Relaxed structures: amorphous C51H49 at 1.716 g/cm³

A learned potential made each cell by melting and quenching, and DFT then relaxed it at 0 K.

A cell of the glass, at a fixed density (C77H74), relaxed in r2SCAN+rVV10:
151
Lattice="9.8892 0 0 0 9.8892 0 0 0 9.8892" pbc="T T T"
H 2.583 0.028 0.008
H 4.35 0.816 0.02
H 0.098 7.913 0.003
H 4.709 8.93 0.017
H 8.055 5.341 0.121
C 2.407 7.245 0.067
C 8.459 6.352 0.181
C 4.788 1.785 0.272
H 1.496 4.237 0.287
C 2.931 5.844 0.282
H 2.7 2.404 0.375
H 9.858 3.001 0.386
C 7.323 7.327 0.416
H 6.021 4.459 0.634
C 7.699 8.803 0.572
H 0.414 0.914 0.718
C 7.228 2.049 0.732
H 6.763 9.341 0.655
C 3.678 2.627 0.802
C 0.643 9.745 0.839
H 3.844 5.868 0.871
C 1.876 4.999 0.961
H 9.179 6.365 1.004
C 2.144 9.588 0.957
C 5.996 1.54 1.158
C 2.531 8.166 1.236
H 1.026 5.614 1.255
C 9.414 3.124 1.379
H 9.009 4.142 1.41
H 5.438 7.01 1.439
H 8.226 8.929 1.515
C 8.307 2.128 1.603
H 2.493 0.387 1.728
C 3.746 3.596 1.717
C 5.96 4.624 1.709
C 6.505 6.979 1.655
H 0.186 9.425 1.776
C 2.493 4.349 2.151
C 6.798 5.66 2.278
C 5.751 0.864 2.353
C 4.904 4.152 2.361
C 3.153 7.794 2.378
H 6.628 7.76 2.401
C 0.495 2.827 2.47
H 3.426 6.759 2.54
H 4.696 0.825 2.551
C 8.621 1.352 2.723
C 1.696 3.357 2.875
H 2.795 5.122 2.866
H 0.573 7.266 3.04
H 3.553 9.764 2.995
H 0.301 5.514 3.067
C 0.026 1.717 3.157
H 8.206 7.553 3.155
C 3.785 8.739 3.202
C 6.544 0.206 3.338
C 7.634 5.515 3.309
H 4.749 4.51 3.374
C 7.963 0.346 3.451
H 7.35 3.41 3.546
C 0.105 6.448 3.596
C 8.473 6.67 3.724
C 2.41 2.748 3.89
C 0.807 0.964 4.018
C 7.625 4.282 4.148
C 4.779 8.45 4.081
H 3.33 3.2 4.221
H 5.022 2.392 4.346
C 5.927 9.248 4.324
C 2.071 1.498 4.364
C 8.728 9.529 4.437
H 4.8 7.453 4.529
C 0.301 9.622 4.505
H 8.602 4.082 4.571
H 5.628 4.163 4.804
H 8.275 6.916 4.768
H 0.365 4.218 4.986
C 0.638 6.339 4.978
C 2.891 0.746 5.199
C 5.159 1.777 5.22
H 3.989 4.759 5.232
H 6.486 6.586 5.201
C 1.219 8.802 5.201
C 6.575 4.427 5.255
H 8.881 1.915 5.418
C 0.542 5.092 5.594
C 6.62 9.129 5.571
C 8.011 9.131 5.584
C 2.439 9.39 5.629
C 4.195 0.988 5.71
H 6.153 1.764 5.651
C 1.084 7.446 5.703
C 6.393 5.77 5.914
H 6.733 3.674 6.028
H 1.08 2.641 6.1
C 3.875 5.024 6.288
H 2.996 5.655 6.31
C 8.909 2.223 6.458
H 8.334 3.143 6.538
C 3.288 8.894 6.629
H 2.828 3.17 6.663
C 5.089 5.81 6.748
C 5.904 9.415 6.794
H 9.693 9.424 6.813
C 4.452 9.858 6.799
H 4.829 6.861 6.885
H 9.003 7.854 6.95
C 8.737 8.915 6.857
H 8.388 1.469 7.043
C 0.438 2.49 6.965
C 0.652 4.996 6.963
C 1.568 7.233 7.023
H 4.509 3.13 7.137
C 3.626 3.767 7.099
C 7.166 5.901 7.241
H 1.175 0.466 7.312
H 8.116 5.372 7.33
H 7.308 6.946 7.508
C 2.682 8.022 7.563
C 1.16 6.074 7.652
H 4.303 0.475 7.767
C 1.063 1.413 7.823
C 0.466 3.766 7.768
C 6.613 9.612 7.938
H 5.952 4.249 7.986
C 5.922 5.335 7.953
H 2.068 1.717 8.14
H 3.356 4.003 8.131
C 7.98 9.305 8.083
H 9.445 3.875 8.367
H 5.201 8.153 8.379
H 6.731 2.312 8.521
H 1.29 3.718 8.481
H 0.46 1.262 8.717
H 1.423 5.857 8.66
H 0.69 9.024 8.688
H 6.104 0.124 8.799
C 3.158 7.848 8.836
H 8.421 2.239 8.915
H 5.663 5.698 8.947
H 8.977 6.536 9.129
H 5.098 2.211 9.204
H 3.23 5.419 9.213
C 4.543 8.089 9.222
C 7.463 2.616 9.265
H 7.522 3.707 9.255
C 8.535 9.2 9.316
H 6.705 7.277 9.415
C 0.067 8.946 9.572
H 1.367 7.156 9.698
H 4.842 7.222 9.799

A cell of the glass, at a fixed density (C77H74), relaxed in r2SCAN+rVV10:
151
Lattice="9.8892 0 0 0 9.8892 0 0 0 9.8892" pbc="T T T"
H 6.845 2.034 0
C 0.896 2.912 0.009
C 1.982 6.6 0.041
C 4.63 7.226 0.161
C 4.393 4.542 0.265
C 4.481 3.125 0.407
C 8.844 0.366 0.713
H 9.521 7.692 0.736
H 1.957 9.013 0.727
H 6.728 0.233 0.787
C 3.352 6.649 0.759
C 9.482 6.605 0.87
C 3.451 0.672 0.958
H 6.599 4.463 1.018
C 0.983 6.064 0.994
H 5.349 7.217 0.986
H 9.783 9.783 0.997
H 0.956 2.664 1.072
C 3.619 5.238 1.105
C 7.632 9.758 1.256
C 2.611 9.512 1.427
C 4.753 2.596 1.651
H 3.178 7.19 1.685
H 7.542 6.28 1.757
H 5.348 8.987 1.931
C 4.161 1.392 1.986
H 2.656 3.571 2.003
C 6.734 3.942 1.959
C 1.352 5.208 1.956
C 8.597 6.225 2.048
C 2.731 4.658 2.12
C 7.444 8.925 2.285
C 5.763 3.17 2.485
C 8.032 3.856 2.514
C 8.939 4.823 2.453
H 5.94 7.482 2.65
C 6.061 8.565 2.635
H 4.651 6.059 2.687
C 2.603 9.132 2.74
H 7.025 1.054 2.777
H 9.458 8.991 2.827
H 8.317 2.904 2.945
C 0.411 4.66 2.884
H 1.306 7.36 2.907
H 1.433 1.876 3.048
H 9.595 1.516 3.106
C 8.533 8.567 3.224
C 8.801 7.04 3.347
C 4.15 1.063 3.413
C 1.902 8.082 3.42
C 0.648 1.405 3.643
C 3.148 4.929 3.551
H 9.853 6.955 3.597
H 5.803 8.938 3.623
H 0.874 0.345 3.699
C 4.29 5.765 3.669
C 3.41 9.803 3.738
C 7.001 1.441 3.78
C 6.003 2.597 3.84
C 0.871 4.199 4.085
C 4.845 1.816 4.345
H 7.1 6.105 4.347
H 5.538 7.243 4.287
H 6.307 3.391 4.526
C 2.208 4.556 4.457
C 8.162 6.297 4.504
H 8.643 5.332 4.599
C 4.931 6.438 4.645
C 8.312 9.29 4.627
C 7.627 0.748 4.731
C 2.286 8.095 4.742
H 8.906 3.406 4.778
C 3.274 9.114 4.903
C 0.608 1.995 5.035
H 9.332 9.411 5.024
C 0.064 3.426 5.081
H 1.626 2.038 5.41
H 2.352 4.691 5.511
C 7.645 8.326 5.559
H 5.71 9.116 5.589
H 0.035 1.374 5.734
H 4.83 4.218 5.676
C 8.432 7.095 5.75
H 7.593 1.086 5.769
C 4.893 1.724 5.842
H 9.488 7.325 5.774
H 3.784 9.28 5.828
H 1.131 6.654 5.897
C 6.366 8.328 5.93
C 5.102 6.235 6.04
C 1.892 7.424 6.007
H 3.154 3.001 6.088
H 7.236 4.813 6.073
H 5.057 0.713 6.2
H 5.779 2.272 6.16
H 2.443 0.696 6.268
H 7.504 3.099 6.329
H 3.509 5.007 6.434
H 2.79 6.911 6.352
H 1.368 9.425 6.44
C 0.173 3.988 6.461
C 4.596 4.911 6.487
C 3.717 2.318 6.726
H 8.191 6.554 6.656
C 5.835 7.179 6.681
C 7.604 4.081 6.793
H 1.168 4.096 6.886
C 2.922 1.156 7.107
C 1.531 8.545 7.057
C 9.012 4.313 7.206
H 9.302 8.907 7.275
H 3.617 8.423 7.583
H 6.941 4.103 7.653
H 6.727 0.35 7.814
C 4.771 4.264 7.81
C 0.22 8.425 7.829
H 5.239 9.328 7.805
C 4.25 3 7.929
H 2.7 6.267 7.943
H 9.802 7.402 8.037
C 2.706 8.865 8.008
H 0.269 1.944 8.072
H 7.085 6.234 8.089
C 6.292 6.996 8.093
C 3.011 0.437 8.239
H 9.178 4.718 8.202
H 1.006 5.836 8.158
H 7.531 2.137 8.263
H 7.912 8.346 8.3
C 6.132 9.531 8.388
C 1.987 5.825 8.626
C 6.906 8.254 8.684
H 2.273 4.791 8.785
H 0.279 8.957 8.778
C 4.917 5.106 8.949
H 2.596 8.36 8.943
C 5.225 6.427 8.958
C 0.334 1.728 9.145
C 4.13 2.342 9.212
H 5.785 0.155 9.279
H 1.012 0.886 9.26
C 7.754 2.231 9.327
C 3.569 1.065 9.454
H 1.892 3.171 9.549
H 8.022 3.279 9.497
C 8.902 1.367 9.707
H 1.601 7.589 9.715
H 0.256 3.789 9.807
H 9.02 6.228 9.831
H 7.024 8.103 9.756
H 4.544 8.277 9.774

A cell of the glass, at a fixed density (C77H74), relaxed in r2SCAN+rVV10:
151
Lattice="9.8892 0 0 0 9.8892 0 0 0 9.8892" pbc="T T T"
H 2.435 4.226 0.033
C 2.823 9.605 0.092
C 1.897 0.889 0.223
H 8.173 0.888 0.188
H 6.336 5.39 0.166
H 6.841 6.889 0.157
C 7.229 8.887 0.181
H 0.868 0.53 0.268
H 7.175 2.505 0.293
H 0.659 8.313 0.27
H 4.592 6.307 0.374
C 3.346 4.515 0.554
C 4.021 3.17 0.836
C 6.658 4.54 0.761
C 6.988 7.718 0.835
C 7.815 0.152 0.916
H 3.056 7.633 0.85
H 8.651 5.242 1.105
H 2.057 1.426 1.158
C 2.581 8.559 1.188
C 1.079 8.337 1.283
H 0.004 3.804 1.373
H 5.793 4.281 1.373
H 8.708 9.665 1.426
H 5.95 0.997 1.463
H 3.003 4.922 1.508
H 0.829 6.204 1.467
C 7.774 4.914 1.662
H 1.628 3.382 1.777
H 0.662 9.217 1.775
C 6.935 0.897 1.918
H 4.174 1.471 2.013
H 9.825 1.491 2.028
H 7.362 1.897 1.967
C 3.784 2.482 1.996
C 0.577 7.118 2.024
H 9.375 7.177 2.052
C 0.64 3.513 2.196
H 3.823 6.713 2.245
C 6.773 7.292 2.161
H 8.09 4.045 2.251
H 4.287 9.203 2.322
C 3.211 9.066 2.468
H 5.984 2.818 2.635
H 4.907 5.375 2.585
C 7.291 5.948 2.623
H 2.771 0.135 2.728
C 0.169 2.219 2.817
H 0.67 4.325 2.931
C 4.307 6.158 3.039
H 8.149 6.23 3.239
C 6.145 7.915 3.234
H 9.34 9.182 3.231
H 9.1 2.363 3.341
H 6.601 5.461 3.304
H 3.068 8.422 3.324
C 6.797 0.493 3.353
C 3.355 2.923 3.381
H 2.868 3.901 3.361
H 2.171 6.707 3.428
C 1.141 7.012 3.404
H 3.55 5.648 3.631
C 5.838 2.624 3.683
C 1.111 1.601 3.789
C 6.494 9.13 3.883
C 5.102 7.049 3.955
C 2.393 1.907 4.085
C 4.627 2.9 4.205
C 6.613 1.534 4.272
C 9.724 9.149 4.25
H 9.236 6.4 4.531
H 4.437 7.731 4.488
C 0.814 8.018 4.502
C 0.409 6.561 4.613
C 0.536 0.557 4.716
H 5.494 6.413 4.733
H 8.073 5.101 4.791
H 7.263 7.03 4.78
H 1.836 5.007 4.93
H 8.86 9.012 4.893
H 7.989 2.978 5.004
H 3.815 0.563 5.054
H 4.503 2.657 5.243
C 2.878 1.087 5.281
H 9.685 1.096 5.324
H 6.425 4.988 5.338
C 6.637 8.92 5.316
H 3.676 4.699 5.36
C 1.867 8.494 5.406
C 1.169 5.631 5.537
C 1.726 0.104 5.595
C 7.058 7.664 5.621
C 6.586 1.33 5.693
C 7.458 4.862 5.661
C 7.723 3.42 5.962
H 0.471 4.948 6.008
H 9.85 3.163 6.215
H 4.745 5.817 6.206
C 6.62 0.066 6.286
C 4.073 4.973 6.334
C 2.545 7.674 6.256
H 2.711 2.95 6.414
C 6.676 2.482 6.499
C 3.027 1.916 6.591
C 1.963 6.318 6.636
H 4.653 4.13 6.697
C 8.943 3.212 6.838
C 7.805 5.761 6.762
C 7.455 7.096 6.802
H 4.103 9.082 6.813
C 1.36 0.34 7.034
H 4.054 1.957 6.959
C 3.666 8.113 7.033
H 9.141 0.135 7.189
H 0.118 8.511 7.163
H 8.867 2.209 7.26
C 2.977 5.377 7.308
H 1.244 6.577 7.432
C 2.106 1.294 7.589
C 0.163 9.53 7.55
H 2.445 4.492 7.662
C 6.561 9.801 7.733
C 6.133 2.308 7.75
C 8.616 5.451 7.835
C 9.2 4.224 7.918
C 4.226 7.352 8.003
C 7.755 7.643 8.079
C 5.94 1.027 8.314
H 5.423 4.254 8.438
C 3.683 6.085 8.43
H 9.766 7.11 8.549
H 5.119 7.691 8.507
C 7.17 8.771 8.592
H 0.096 9.492 8.636
H 9.755 1.898 8.692
C 8.766 6.677 8.691
C 5.738 3.278 8.795
C 0.398 3.894 8.757
C 0.681 2.586 8.889
C 1.959 1.88 8.973
H 2.537 9.093 9.042
H 2.786 2.569 9.081
H 7.822 3.705 9.093
H 1.026 4.705 9.119
C 4.947 1.142 9.401
H 4.784 8.989 9.493
C 4.744 2.53 9.649
C 4.255 0.002 9.742
C 6.952 3.449 9.699
C 3.955 5.647 9.679
H 8.692 6.495 9.753

A cell of the glass, at a fixed density (C77H74), relaxed in r2SCAN+rVV10:
151
Lattice="9.8892 0 0 0 9.8892 0 0 0 9.8892" pbc="T T T"
C 8.698 7.6 0.196
C 1.907 8.865 0.188
C 0.461 9.475 0.27
C 7.361 0.386 0.472
H 9.573 7 0.465
C 7.008 1.862 0.625
H 1.22 2.949 0.574
H 7.737 5.225 0.747
H 1.248 5.754 0.815
H 2.863 2.441 0.946
H 7.848 2.463 0.987
H 2.961 5.78 1.008
C 2.084 6.443 0.991
C 1.99 2.957 1.335
H 5.788 6.142 1.297
H 0.141 9.493 1.315
H 3.711 8.986 1.388
C 5.841 2.064 1.516
H 2.25 3.997 1.469
H 4.496 7.315 1.548
C 8.098 8.045 1.514
C 2.637 9.153 1.53
H 6.03 4.146 1.614
H 5.208 1.208 1.737
C 7.416 9.401 1.698
H 2.56 0.32 1.771
H 9.33 2.515 1.876
C 5.471 3.279 1.94
H 9.321 5.634 1.901
C 5.184 6.642 2.044
H 6.367 9.2 1.966
H 3.658 4.319 2.417
C 1.883 6.981 2.367
H 1.326 1.277 2.467
H 9.096 0.51 2.603
C 1.425 2.357 2.61
H 0.046 3.986 2.572
H 4.634 5.916 2.635
C 8.29 7.344 2.631
C 0.02 2.915 2.707
C 4.261 3.466 2.687
H 5.836 7.212 2.69
C 2.133 8.28 2.688
C 8.907 6.016 2.836
C 8.06 0.281 2.851
H 7.88 4.094 2.897
H 1.592 4.962 2.9
H 7.533 1.217 3.045
H 6.83 5.461 3.199
C 7.828 5.071 3.377
C 1.52 5.939 3.373
C 3.779 2.584 3.575
H 9.364 2.688 3.619
H 7.892 7.752 3.558
H 5.767 8.885 3.589
H 8.071 9.609 3.78
C 2.31 2.53 3.889
H 6.139 3.692 3.863
C 0.108 6.082 3.941
H 3.874 7.398 3.998
C 2.006 8.877 4.004
C 4.173 0.235 4.234
C 4.644 1.573 4.217
H 2.273 5.919 4.171
C 2.794 0.134 4.271
H 0.072 1.076 4.28
H 2.026 3.458 4.406
H 0.002 7.077 4.372
C 5.172 9.027 4.515
H 0.191 4.086 4.812
C 4.53 7.689 4.809
C 2.118 1.357 4.859
C 5.794 1.923 4.864
C 6.14 3.379 4.902
C 8.104 4.939 4.887
H 4.66 5.008 4.918
H 5.288 6.916 4.909
C 9.614 5.049 5.011
C 0.676 1.061 5.184
C 1.202 8.578 5.218
H 7.668 5.84 5.343
C 7.49 3.692 5.403
C 6.6 0.921 5.527
H 7.748 7.967 5.494
C 6.224 9.463 5.533
C 5.051 4.25 5.598
H 1.764 6.482 5.68
H 3.939 7.732 5.725
H 2.648 1.605 5.791
H 0.311 1.835 5.841
C 0.579 9.617 5.805
H 4.216 3.624 5.915
H 0.028 5.337 6.017
C 8.174 2.743 6.092
C 1.378 7.389 6.121
C 7.767 1.404 6.163
C 7.084 8.441 6.247
H 9.133 3.007 6.515
H 5.453 4.739 6.482
H 1.956 3.409 6.611
H 0.441 7.166 6.639
H 8.414 0.711 6.666
H 6.821 6.329 6.693
H 0.181 9.505 6.807
H 5.368 7.26 6.861
H 2.094 7.683 6.884
H 7.776 8.962 6.904
C 6.431 7.284 7.049
H 6.039 1.111 7.435
C 1.741 3.39 7.69
H 1.905 5.526 7.715
H 0.664 3.296 7.789
H 3.256 7.47 7.828
H 8.973 4.432 7.986
H 2.188 9.135 7.969
H 8.568 6.707 8.201
C 2.419 2.212 8.285
C 2.224 4.675 8.32
H 9.612 8.503 8.38
H 8.511 0.794 8.541
C 5.965 1.076 8.515
C 3.774 2.263 8.483
H 7.581 2.465 8.522
C 4.467 3.545 8.582
C 3.698 4.736 8.567
C 6.531 7.194 8.62
C 1.741 1.077 8.842
C 4.516 1.059 8.779
C 4.293 5.978 8.805
C 5.843 3.577 8.909
C 5.673 5.988 8.881
C 3.593 7.315 8.859
C 2.453 9.678 8.894
C 6.424 4.835 9.049
H 1.443 7.105 8.961
C 3.9 9.765 8.955
C 6.649 2.313 9.069
C 8.984 4.489 9.076
C 7.921 6.733 9.093
C 4.549 8.494 9.058
C 5.904 8.458 9.081
C 6.648 9.741 9.112
C 8.15 9.871 9.155
H 1.739 4.777 9.287
H 9.881 5.029 9.376
C 9.218 8.817 9.356
H 9.054 3.482 9.486
C 7.78 5.255 9.537
C 0.64 0.974 9.596
C 2.202 7.404 9.693
H 9.799 1.748 9.773

A cell of the glass, at a fixed density (C77H74), relaxed in r2SCAN+rVV10:
151
Lattice="9.8892 0 0 0 9.8892 0 0 0 9.8892" pbc="T T T"
H 3.964 4.507 0
C 8.842 0.647 0.202
C 5.605 1.802 0.198
C 2.778 0.529 0.343
H 6.915 7.271 0.307
C 0.775 7.668 0.339
H 8.196 9.664 0.309
H 0.656 2.653 0.402
C 6.891 2.19 0.457
H 8.672 6.926 0.458
C 8.975 4.524 0.846
C 3.263 1.704 0.947
C 4.529 2.328 0.921
H 2.291 5.377 1.01
C 9.576 6.846 1.037
H 9.221 0.874 1.196
H 4.468 8.736 1.208
C 9.822 5.426 1.318
C 1.86 9.855 1.284
H 5.532 7.326 1.37
C 1.186 8.657 1.417
C 7.114 3.129 1.475
H 3.801 7.144 1.581
H 9.143 2.542 1.774
C 4.745 3.391 1.842
C 8.528 3.444 1.784
C 4.647 7.813 1.766
C 6.063 3.873 1.998
H 7.192 8.81 2
C 2.531 1.953 2.158
C 1.737 0.877 2.394
H 7.177 5.628 2.523
C 9.364 7.367 2.489
H 1.573 5.83 2.628
H 8.377 7.788 2.583
C 0.432 8.482 2.616
H 7.359 0.601 2.675
C 6.238 5.121 2.699
C 0.606 5.315 2.652
H 4.411 1.009 2.8
C 3.803 3.798 2.833
H 8.583 3.832 2.788
C 6.98 9.484 2.82
H 0.786 4.298 2.989
C 2.8 2.903 3.148
C 4.802 8.144 3.237
H 3.231 5.75 3.343
H 8.598 5.603 3.459
C 5.308 5.676 3.491
C 9.532 6.155 3.465
C 5.654 9.38 3.501
H 3.797 8.338 3.612
C 1.166 0.646 3.655
C 4.967 0.794 3.704
C 3.986 5.01 3.676
H 7.52 6.981 3.712
C 0.416 9.338 3.698
H 5.677 1.607 3.86
C 5.448 7.014 4.133
C 6.897 8.961 4.232
H 9.524 3.926 4.273
H 6.816 3.221 4.427
C 6.899 7.458 4.445
H 4.269 0.793 4.532
C 2.25 2.723 4.517
H 9.659 9.131 4.532
H 8.996 2.311 4.582
H 7.405 4.846 4.698
C 1.468 1.5 4.755
C 8.928 3.334 4.949
H 3.028 9.347 4.912
C 7.496 3.82 5.035
C 9.884 6.39 4.953
H 0.471 7.372 5.021
C 3.675 4.728 5.149
H 4.865 7.018 5.057
H 8.064 0.603 5.227
H 0.772 5.673 5.239
H 2.055 7.949 5.326
C 2.708 3.636 5.48
C 7.382 9.678 5.47
H 3.322 5.655 5.621
H 4.608 4.488 5.692
C 2.666 8.749 5.741
H 3.417 1.349 5.907
H 9.451 3.405 5.898
C 7.563 7.201 5.866
H 7.116 3.833 6.05
C 8.778 6.32 5.973
C 1.073 0.873 6.072
H 9.191 8.653 6.117
C 6.228 0.294 6.226
H 3.541 8.294 6.214
C 8.118 8.589 6.29
H 5.363 9.527 6.28
H 6.051 5.827 6.366
H 9.07 1.771 6.454
C 9.818 1.061 6.724
C 6.12 1.543 6.744
H 6.999 2.171 6.718
C 1.936 9.67 6.722
C 6.51 6.71 6.823
C 3.737 1.245 6.938
C 2.264 3.671 6.903
H 5.725 7.468 6.898
H 1.613 4.546 6.98
H 1.613 2.827 7.081
C 4.895 2.06 7.205
H 0.003 4.972 7.17
C 8.991 5.571 7.155
H 1.232 9.117 7.331
H 1.913 6.061 7.405
H 7.985 8.746 7.356
H 4.172 6.222 7.469
C 2.999 0.384 7.625
H 9.603 0.459 7.595
H 0.734 7.348 7.582
H 2.465 7.667 7.662
H 8.777 3.002 7.825
C 4.691 3.351 7.756
H 6.734 3.696 7.847
C 1.69 6.973 7.944
C 3.28 3.751 8.117
C 5.765 4.118 8.062
C 8.196 5.494 8.281
C 6.907 6.323 8.252
C 4.364 6.031 8.525
H 7.56 1.329 8.576
H 0.935 2.053 8.677
C 5.738 5.445 8.726
H 2.934 2.938 8.761
C 8.885 3.007 8.911
H 6.136 8.241 8.95
H 0.988 3.795 9.02
H 7.897 8.117 9.012
C 3.283 9.713 9.01
C 3.403 4.979 9.079
H 4.26 6.972 9.067
C 6.971 7.563 9.149
H 2.878 8.705 9.061
H 4.37 9.575 9.076
C 0.473 2.864 9.238
H 5.433 1.079 9.307
C 8.337 4.419 9.368
C 1.66 6.742 9.411
H 9.706 0.37 9.487
C 8.032 1.776 9.455
H 0.281 8.304 9.477
H 7.301 4.22 9.611
H 5.847 5.313 9.816
C 2.305 5.659 9.856
